Relaxed surfaces of La4MnOS6 (P63mc)

Miller indices refer to the conventional cell with roughly a = 9.5 Å, c = 6.8 Å. A slab's termination, or an adsorbate's site, needn't be the most stable one. Unless it was free, the lattice is the bulk crystal's, which may come from another functional.

A (10-10) slab (16 La, 4 Mn, 4 O and 24 S atoms), relaxed in r2SCAN:
48
Lattice="6.8549 0 0 0 9.5166 0 0 0 32.1232" pbc="T T F"
Mn 5.071 0 8.263
S 2.02 4.758 8.495
S 6.195 1.94 8.811
S 6.195 7.576 8.811
S 2.856 0 9.144
La 3.582 2.743 9.641
La 3.582 6.774 9.641
La 0.045 4.758 10.496
O 4.553 4.758 10.604
La 0.279 0 10.942
S 1.705 2.767 11.767
S 1.705 6.75 11.767
S 5.118 1.851 12.238
S 5.118 7.665 12.238
La 3.706 4.758 12.832
O 1.058 0 13.258
La 3.422 0 13.58
S 6.404 4.758 13.998
La 0.238 1.944 14.37
La 0.238 7.572 14.37
S 3.012 3.017 15.077
S 3.012 6.5 15.077
S 5.287 0 15.702
Mn 4.967 4.758 16.045
Mn 1.54 4.758 16.077
S 1.859 0 16.421
S 6.438 3.017 17.046
S 6.438 6.5 17.046
La 3.665 1.945 17.753
La 3.665 7.572 17.753
S 2.975 4.758 18.126
La 6.849 0 18.542
O 4.485 0 18.866
La 0.277 4.758 19.291
S 1.689 1.851 19.885
S 1.689 7.665 19.885
S 5.13 2.767 20.356
S 5.13 6.75 20.356
La 3.705 0 21.181
O 1.123 4.758 21.518
La 3.47 4.758 21.625
La 0.153 2.742 22.481
La 0.153 6.774 22.481
S 6.282 0 22.981
S 2.766 1.94 23.312
S 2.766 7.577 23.312
S 5.446 4.758 23.627
Mn 1.642 0 23.86

A (10-10) slab (16 La, 4 Mn, 4 O and 24 S atoms), relaxed in r2SCAN:
48
Lattice="6.8549 0 0 0 9.5166 0 0 0 31.6179" pbc="T T F"
S 5.027 2.627 7.921
S 5.027 6.89 7.921
La 4.162 0 8.48
La 3.436 4.758 9.035
O 1.166 4.758 9.13
S 6.537 0 9.852
La 0.131 2.906 10.052
La 0.131 6.61 10.052
S 2.875 1.79 10.477
S 2.875 7.726 10.477
S 5.125 4.758 11.279
Mn 1.602 0 11.522
Mn 5.057 0 11.871
S 1.699 4.758 12.259
S 6.356 1.83 12.754
S 6.356 7.686 12.754
La 3.598 2.839 13.278
La 3.598 6.677 13.278
S 2.994 0 13.569
O 4.436 4.758 14.442
La 6.818 4.758 14.467
La 0.222 0 14.939
S 1.739 2.801 15.55
S 1.739 6.716 15.55
S 5.167 1.957 16.069
S 5.167 7.559 16.069
La 3.649 4.758 16.678
O 1.01 0 17.176
La 3.391 0 17.152
S 6.422 4.758 18.049
La 0.171 1.919 18.34
La 0.171 7.597 18.34
S 2.93 2.929 18.865
S 2.93 6.588 18.865
S 5.128 0 19.359
Mn 1.63 4.758 19.748
Mn 5.029 4.758 20.094
S 1.699 0 20.339
S 6.303 2.969 21.14
S 6.303 6.548 21.14
La 3.559 1.852 21.567
La 3.559 7.664 21.567
S 3.111 4.758 21.768
O 4.594 0 22.489
La 0.009 0 22.581
La 0.734 4.758 23.138
S 1.599 2.131 23.696
S 1.599 7.385 23.696

A (11-20) slab (24 La, 6 Mn, 6 O and 36 S atoms), relaxed in r2SCAN:
72
Lattice="6.8549 0 0 0 16.4832 0 0 0 31.1598" pbc="T T F"
S 2.949 6.935 8.123
S 6.376 9.549 8.123
La 0.278 6.925 8.895
La 3.705 9.559 8.896
S 5.56 4.505 9.011
S 2.133 11.978 9.011
S 2.709 1.665 10.474
S 6.136 14.819 10.473
La 3.562 5.727 10.646
La 0.134 10.757 10.646
O 1.194 5.51 10.838
O 4.622 10.974 10.838
Mn 4.535 0.062 10.925
La 0.257 3.41 10.949
La 3.685 13.074 10.949
Mn 1.108 16.422 10.925
S 5.32 7.872 11.001
S 1.892 8.612 11.001
S 6.216 1.009 12.453
S 2.789 15.475 12.452
S 5.146 4.36 12.815
La 0.374 6.617 12.787
La 3.801 9.866 12.787
S 1.719 12.123 12.816
La 3.523 1.659 13.633
S 1.726 3.859 13.635
S 5.153 12.624 13.635
La 0.095 14.824 13.633
S 3.074 7.26 13.894
S 6.501 9.223 13.894
S 1.597 0.589 15.58
O 4.382 2.68 15.58
La 6.752 2.899 15.58
La 3.651 4.996 15.58
S 6.445 6.102 15.58
Mn 5.05 8.125 15.58
Mn 1.623 8.359 15.58
S 3.018 10.381 15.58
La 0.223 11.487 15.58
La 3.324 13.583 15.58
O 0.955 13.803 15.58
S 5.024 15.894 15.58
S 3.074 7.26 17.266
S 6.501 9.223 17.266
La 3.523 1.659 17.527
S 1.726 3.859 17.525
S 5.153 12.624 17.525
La 0.095 14.824 17.527
S 5.146 4.36 18.344
S 1.719 12.123 18.344
La 0.374 6.617 18.373
La 3.801 9.866 18.373
S 6.216 1.009 18.707
S 2.789 15.475 18.708
Mn 4.535 0.062 20.235
La 0.257 3.41 20.211
S 5.32 7.872 20.159
S 1.892 8.612 20.159
La 3.685 13.074 20.211
Mn 1.108 16.422 20.235
O 1.194 5.51 20.322
O 4.622 10.974 20.322
La 3.562 5.727 20.514
La 0.134 10.757 20.514
S 2.709 1.665 20.686
S 6.136 14.819 20.686
S 5.56 4.505 22.149
S 2.133 11.978 22.149
La 0.278 6.925 22.265
La 3.705 9.559 22.264
S 2.949 6.935 23.037
S 6.376 9.549 23.037

A (10-10) slab (24 La, 6 Mn, 6 O and 36 S atoms), relaxed in r2SCAN with the first 28 atoms held:
72
Lattice="6.8549 0 0 0 9.5166 0 0 0 40.3648" pbc="T T F"
S 5.175 0 15.556
Mn 1.507 4.758 16.062
Mn 4.934 4.758 16.062
S 1.748 0 16.567
S 6.391 3.002 17.076
S 6.391 6.515 17.076
La 3.654 1.938 17.69
La 3.654 7.578 17.69
S 2.963 4.758 18.09
La 0.001 0 18.809
O 4.485 0 18.809
La 0.226 4.758 19.318
S 1.748 1.942 19.93
S 1.748 7.575 19.93
S 5.175 2.817 20.435
S 5.175 6.7 20.435
La 3.654 0 21.047
O 1.058 4.758 21.556
La 3.429 4.758 21.556
S 6.391 0 22.275
La 0.226 2.82 22.675
La 0.226 6.697 22.675
S 2.963 1.757 23.289
S 2.963 7.76 23.289
S 5.175 4.758 23.798
Mn 1.507 0 24.303
Mn 4.934 0 24.303
S 1.748 4.758 24.808
Mn 5.02 0 8.249
S 1.963 4.758 8.494
S 6.153 1.936 8.78
S 6.153 7.581 8.78
S 2.822 0 9.184
La 3.546 2.751 9.623
La 3.546 6.766 9.623
La 0.007 4.758 10.51
O 4.512 4.758 10.585
La 0.229 0 10.922
S 1.675 2.756 11.759
S 1.675 6.761 11.759
S 5.099 1.876 12.195
S 5.099 7.64 12.195
La 3.666 4.758 12.823
O 1.002 0 13.268
La 3.372 0 13.431
S 6.358 4.758 14.014
La 0.184 1.932 14.385
La 0.184 7.585 14.385
S 2.95 3.006 15.05
S 2.95 6.51 15.05
S 6.377 1.752 25.315
S 6.377 7.764 25.315
La 3.612 2.826 25.98
La 3.612 6.69 25.98
S 2.93 0 26.352
La 6.8 4.758 26.934
O 4.429 4.758 27.096
La 0.239 0 27.542
S 1.671 2.882 28.17
S 1.671 6.634 28.17
S 5.101 2.002 28.606
S 5.101 7.515 28.606
La 3.656 4.758 29.443
O 1.084 0 29.781
La 3.434 0 29.856
La 0.118 2.007 30.742
La 0.118 7.51 30.742
S 6.249 4.758 31.179
S 2.724 2.822 31.585
S 2.724 6.694 31.585
S 5.39 0 31.871
Mn 1.592 4.758 32.115

A (20-21) slab (24 La, 6 Mn, 6 O and 36 S atoms), relaxed in r2SCAN with the first 26 atoms held:
72
Lattice="9.5166 0 0 4.7583 15.9964 0 0 0 25.8782" pbc="T T F"
Mn 4.758 11.413 10.995
O 9.517 6.675 11.352
S 9.517 11.359 11.552
S 9.517 0.647 11.772
O 4.758 2.322 11.94
La 2.82 1.033 12.471
La 6.697 1.033 12.471
S 9.517 14.817 12.452
La 9.517 8.707 12.574
La 9.517 4.809 12.842
Mn 4.758 14.35 12.76
S 2.817 6.428 13.101
S 6.7 6.428 13.101
La 4.758 8.638 13.125
La 4.758 4.354 13.162
S 4.758 11.616 13.483
La 7.578 12.414 13.496
La 11.455 12.414 13.496
S 1.757 3.062 14.408
S 7.76 3.062 14.408
S 7.575 9.626 14.434
S 11.458 9.626 14.434
S 6.515 15.076 14.38
S 12.518 15.076 14.38
Mn 9.517 1.291 14.526
O 9.517 12.55 14.884
O 9.517 0.849 8.114
S 9.517 5.314 8.223
S 4.758 10.865 8.385
O 9.517 12.338 8.568
S 9.517 8.843 8.826
S 4.758 6.303 9.137
La 7.699 11.025 9.095
La 11.334 11.025 9.095
La 9.517 2.706 9.225
La 4.758 15.126 9.267
Mn 4.758 8.692 9.415
S 2.932 0.543 9.505
S 6.585 0.543 9.505
La 4.758 2.742 9.699
La 9.517 14.348 9.802
La 7.602 6.543 9.935
La 11.431 6.543 9.935
S 6.556 13.201 10.712
S 12.477 13.201 10.712
S 2.174 3.786 10.83
S 7.342 3.786 10.83
S 2.935 9.201 10.929
S 6.581 9.201 10.929
S 4.758 1.323 14.991
S 9.517 6.474 15.139
O 4.758 8.248 15.503
S 4.758 4.689 15.996
La 2.747 6.913 15.982
La 6.769 6.913 15.982
La 9.517 14.699 16.169
Mn 9.517 4.329 16.535
La 4.758 10.436 16.462
La 9.517 10.545 16.465
S 6.732 12.38 16.606
S 12.301 12.38 16.606
La 4.758 14.679 16.844
S 9.517 1.726 16.934
La 2.764 2.421 16.929
La 6.753 2.421 16.929
S 7.469 15.77 17.763
S 11.564 15.77 17.763
S 1.769 4.994 17.932
S 7.748 4.994 17.932
S 7.724 8.73 17.874
S 11.309 8.73 17.874
Mn 9.517 7.023 18.042

A (11-22) slab (32 La, 8 Mn, 8 O and 48 S atoms), relaxed in r2SCAN with the first 36 atoms held:
96
Lattice="11.7284 0 0 0 16.4832 0 0 0 26.6159" pbc="T T F"
S 6.171 9.256 11.479
S 0.307 15.469 11.479
O 2.621 10.989 11.687
O 8.486 13.736 11.687
Mn 2.884 0 12.052
Mn 8.748 8.242 12.052
La 0.563 9.87 12.146
La 6.427 14.855 12.146
S 8.889 0.505 12.247
S 5.161 1.014 12.207
S 11.025 7.227 12.207
S 3.025 7.736 12.247
La 11.576 1.628 12.661
La 5.712 6.614 12.661
S 9.599 10.27 13.234
S 3.735 14.455 13.234
S 7.313 3.868 13.382
S 1.449 4.373 13.382
La 4.007 10.989 13.612
La 9.872 13.736 13.612
La 4.139 3.256 13.794
La 10.003 4.986 13.794
S 6.603 12.11 13.894
S 0.739 12.615 13.894
S 2.31 1.014 14.26
S 8.174 7.227 14.26
O 10.489 2.747 14.469
O 4.625 5.494 14.469
Mn 4.887 0 14.833
Mn 10.751 8.242 14.833
La 8.43 1.628 14.927
La 2.566 6.614 14.927
S 5.028 8.747 15.028
S 1.3 9.256 14.988
S 7.164 15.469 14.988
S 10.892 15.978 15.028
S 3.313 3.78 7.809
S 9.187 4.447 7.812
S 10.93 0.434 8.227
S 5.063 7.808 8.224
La 11.453 10.875 8.318
S 2.369 11.862 8.349
S 8.238 12.86 8.349
La 5.591 13.848 8.316
La 11.722 3.246 8.364
La 5.84 4.994 8.367
O 6.317 2.938 9.091
O 0.455 5.305 9.091
S 9.13 9.255 9.341
S 3.266 15.464 9.335
La 4.427 1.741 9.397
La 10.288 6.49 9.394
S 0.947 8.693 9.4
S 6.812 16.031 9.4
Mn 1.104 0.014 9.488
Mn 6.966 8.225 9.487
La 3.641 9.709 9.864
La 9.506 15.016 9.864
S 1.807 2.063 10.567
S 7.666 6.172 10.562
S 11.115 12.205 10.595
S 5.251 12.519 10.593
La 7.812 2.791 10.786
La 1.941 5.456 10.793
La 8.024 11.512 11.006
La 2.16 13.213 11.005
S 10.441 3.768 11.123
S 4.571 4.476 11.122
La 7.716 9.963 15.686
La 1.852 14.762 15.686
S 5.738 2.047 16.131
S 11.602 6.195 16.132
S 3.434 12.1 16.207
S 9.298 12.625 16.207
La 0.103 2.445 16.341
La 5.967 5.797 16.341
S 2.657 3.689 16.7
S 8.521 4.553 16.7
La 0.378 11.54 16.658
La 6.242 13.185 16.658
S 10.22 9.22 17.016
S 4.356 15.505 17.016
O 6.321 10.977 17.162
O 0.457 13.748 17.163
Mn 7.043 0.019 17.368
Mn 1.178 8.222 17.368
S 9.209 1.22 17.586
S 3.345 7.022 17.586
La 4.43 9.723 17.633
La 10.294 15.002 17.633
La 3.596 1.509 17.935
La 9.46 6.732 17.935
S 1.109 0.418 17.981
S 6.974 7.824 17.981
S 1.697 10.019 18.719
S 7.561 14.706 18.719
